Relaxed surfaces of SeTe2SCu4 (I-42m)

Miller indices refer to the conventional cell with roughly a = 5.5 Å, c = 11.3 Å. A slab's termination, or an adsorbate's site, needn't be the most stable one. Unless it was free, the lattice is the bulk crystal's, which may come from another functional.

A (001) slab (16 Cu, 4 S, 4 Se and 8 Te atoms), relaxed in r2SCAN:
32
Lattice="5.4901 0 0 0 10.9801 0 0 0 25.6687" pbc="T T F"
Te 2.452 0.523 7.074
Te 0.383 2.342 7.084
Cu 4.14 1.521 8.766
Cu 2.041 10.228 9.187
Cu 0.71 3.249 9.434
Se 0.089 5.508 9.687
S 2.633 8.267 9.931
Se 5.453 10.947 10.036
S 2.791 2.728 10.084
Cu 4.069 6.855 10.834
Cu 4.192 4.138 11.075
Cu 1.424 1.393 11.223
Cu 1.345 6.895 11.153
Cu 3.986 9.534 11.189
Te 5.478 2.767 12.806
Te 2.749 5.466 12.799
Te 0.004 8.259 12.87
Te 2.733 10.958 12.863
Cu 4.169 1.352 14.446
Cu 1.241 4.191 14.48
Cu 4.09 6.83 14.516
Cu 1.447 9.587 14.594
Cu 1.324 6.871 14.834
S 0.046 0.017 15.585
Se 2.708 2.778 15.633
S 5.378 5.458 15.737
Se 2.834 8.217 15.982
Cu 3.455 10.476 16.235
Cu 4.786 3.497 16.482
Cu 1.395 1.224 16.903
Te 3.128 0.403 18.585
Te 5.198 2.222 18.595

A (001) slab with H added as an adsorbate (32 Cu, 1 H, 8 S, 8 Se and 16 Te atoms), relaxed in r2SCAN with the first 36 atoms held:
65
Lattice="10.9801 0 0 0 10.9801 0 0 0 25.6687" pbc="T T F"
Te 2.452 0.523 5.824
Te 7.943 0.523 5.824
Te 0.383 2.342 5.834
Te 5.873 2.342 5.834
Cu 4.14 1.521 7.516
Cu 9.63 1.521 7.516
Cu 2.041 10.228 7.937
Cu 7.531 10.228 7.937
Cu 0.71 3.249 8.184
Cu 6.2 3.249 8.184
Se 0.089 5.508 8.437
Se 5.579 5.508 8.437
S 2.633 8.267 8.681
S 8.123 8.267 8.681
S 2.791 2.728 8.834
S 8.281 2.728 8.834
Se 5.453 10.947 8.786
Se 10.944 10.947 8.786
Cu 4.069 6.855 9.584
Cu 9.559 6.855 9.584
Cu 4.192 4.138 9.825
Cu 9.682 4.138 9.825
Cu 1.345 6.895 9.903
Cu 6.835 6.895 9.903
Cu 3.986 9.534 9.939
Cu 9.476 9.534 9.939
Cu 1.424 1.393 9.973
Cu 6.914 1.393 9.973
Te 2.749 5.466 11.549
Te 8.239 5.466 11.549
Te 5.478 2.767 11.556
Te 10.968 2.767 11.556
Te 0.004 8.259 11.62
Te 5.494 8.259 11.62
Te 2.733 10.958 11.613
Te 8.223 10.958 11.613
Cu 9.143 7.283 13.021
Cu 4.232 1.281 13.203
Cu 9.61 1.417 13.223
Cu 1.318 4.128 13.186
Cu 6.691 4.245 13.241
Cu 4.06 6.847 13.272
Cu 1.376 9.691 13.329
Cu 7.005 9.52 13.364
Cu 6.763 6.911 13.779
Cu 0.422 7.465 14.079
S 10.958 0.077 14.372
Se 2.738 2.681 14.367
Se 8.142 2.818 14.421
S 5.533 10.896 14.376
S 5.305 5.461 14.513
Se 2.638 8.17 14.633
S 0.288 5.348 14.83
Se 8.323 8.213 14.972
Cu 8.882 10.536 15.049
Cu 3.482 10.322 15.08
Cu 4.812 3.437 15.214
Cu 10.199 3.442 15.352
Cu 6.84 1.218 15.655
Cu 1.329 1.284 15.684
H 1.316 5.362 15.699
Te 3.073 0.409 17.345
Te 8.531 0.429 17.413
Te 5.171 2.207 17.369
Te 10.657 2.183 17.47

A (001) slab (32 Cu, 8 S, 8 Se and 16 Te atoms), relaxed in r2SCAN with the first 36 atoms held:
64
Lattice="10.9801 0 0 0 10.9801 0 0 0 25.6687" pbc="T T F"
Te 2.452 0.523 5.824
Te 7.943 0.523 5.824
Te 0.383 2.342 5.834
Te 5.873 2.342 5.834
Cu 4.14 1.521 7.516
Cu 9.63 1.521 7.516
Cu 2.041 10.228 7.937
Cu 7.531 10.228 7.937
Cu 0.71 3.249 8.184
Cu 6.2 3.249 8.184
Se 0.089 5.508 8.437
Se 5.579 5.508 8.437
S 2.633 8.267 8.681
S 8.123 8.267 8.681
S 2.791 2.728 8.834
S 8.281 2.728 8.834
Se 5.453 10.947 8.786
Se 10.944 10.947 8.786
Cu 4.069 6.855 9.584
Cu 9.559 6.855 9.584
Cu 4.192 4.138 9.825
Cu 9.682 4.138 9.825
Cu 1.345 6.895 9.903
Cu 6.835 6.895 9.903
Cu 3.986 9.534 9.939
Cu 9.476 9.534 9.939
Cu 1.424 1.393 9.973
Cu 6.914 1.393 9.973
Te 2.749 5.466 11.549
Te 8.239 5.466 11.549
Te 5.478 2.767 11.556
Te 10.968 2.767 11.556
Te 0.004 8.259 11.62
Te 5.494 8.259 11.62
Te 2.733 10.958 11.613
Te 8.223 10.958 11.613
Cu 9.661 1.349 13.197
Cu 4.169 1.352 13.198
Cu 1.248 4.189 13.23
Cu 6.738 4.187 13.23
Cu 4.097 6.823 13.265
Cu 9.585 6.826 13.265
Cu 1.447 9.587 13.345
Cu 6.935 9.589 13.345
Cu 1.327 6.867 13.597
Cu 6.824 6.861 13.592
S 0.046 0.015 14.339
S 5.534 0.018 14.339
Se 2.717 2.782 14.388
Se 8.208 2.779 14.385
S 5.38 5.451 14.485
S 10.868 5.452 14.485
Se 2.845 8.22 14.721
Se 8.332 8.221 14.722
Cu 3.459 10.475 15.004
Cu 8.949 10.476 15.003
Cu 4.807 3.482 15.234
Cu 10.293 3.486 15.238
Cu 1.396 1.229 15.647
Cu 6.884 1.234 15.647
Te 3.121 0.413 17.349
Te 8.611 0.418 17.347
Te 5.205 2.215 17.358
Te 10.698 2.216 17.357

A (001) slab with O2H added as an adsorbate (32 Cu, 1 H, 2 O, 8 S, 8 Se and 16 Te atoms), relaxed in r2SCAN with the first 36 atoms held:
67
Lattice="10.9801 0 0 0 10.9801 0 0 0 25.6687" pbc="T T F"
Te 2.452 0.523 5.824
Te 7.943 0.523 5.824
Te 0.383 2.342 5.834
Te 5.873 2.342 5.834
Cu 4.14 1.521 7.516
Cu 9.63 1.521 7.516
Cu 2.041 10.228 7.937
Cu 7.531 10.228 7.937
Cu 0.71 3.249 8.184
Cu 6.2 3.249 8.184
Se 0.089 5.508 8.437
Se 5.579 5.508 8.437
S 2.633 8.267 8.681
S 8.123 8.267 8.681
S 2.791 2.728 8.834
S 8.281 2.728 8.834
Se 5.453 10.947 8.786
Se 10.944 10.947 8.786
Cu 4.069 6.855 9.584
Cu 9.559 6.855 9.584
Cu 4.192 4.138 9.825
Cu 9.682 4.138 9.825
Cu 1.345 6.895 9.903
Cu 6.835 6.895 9.903
Cu 3.986 9.534 9.939
Cu 9.476 9.534 9.939
Cu 1.424 1.393 9.973
Cu 6.914 1.393 9.973
Te 2.749 5.466 11.549
Te 8.239 5.466 11.549
Te 5.478 2.767 11.556
Te 10.968 2.767 11.556
Te 0.004 8.259 11.62
Te 5.494 8.259 11.62
Te 2.733 10.958 11.613
Te 8.223 10.958 11.613
Cu 4.206 1.303 13.178
Cu 9.629 1.39 13.209
Cu 1.308 4.132 13.245
Cu 6.782 4.167 13.203
Cu 4.086 6.788 13.249
Cu 9.603 6.86 13.24
Cu 6.937 9.627 13.339
Cu 1.316 9.673 13.293
Cu 6.407 7.257 14.069
S 5.536 0.016 14.403
S 0.041 0.113 14.39
Se 2.749 2.702 14.375
Se 8.204 2.814 14.444
S 5.387 5.374 14.414
S 10.929 5.481 14.368
Se 2.617 8.155 14.526
Se 8.365 8.252 14.699
Cu 8.946 10.535 15.035
Cu 3.787 9.982 15.295
Cu 10.227 3.656 15.351
Cu 1.733 6.11 15.406
Cu 6.91 1.216 15.717
Cu 4.065 4.147 15.736
Cu 1.331 1.364 15.758
O 2.991 5.493 16.69
Te 5.148 2.373 17.203
Te 3.183 0.434 17.285
Te 8.648 0.41 17.393
Te 10.623 2.342 17.438
O 2.156 4.862 17.723
H 2.429 5.377 18.495
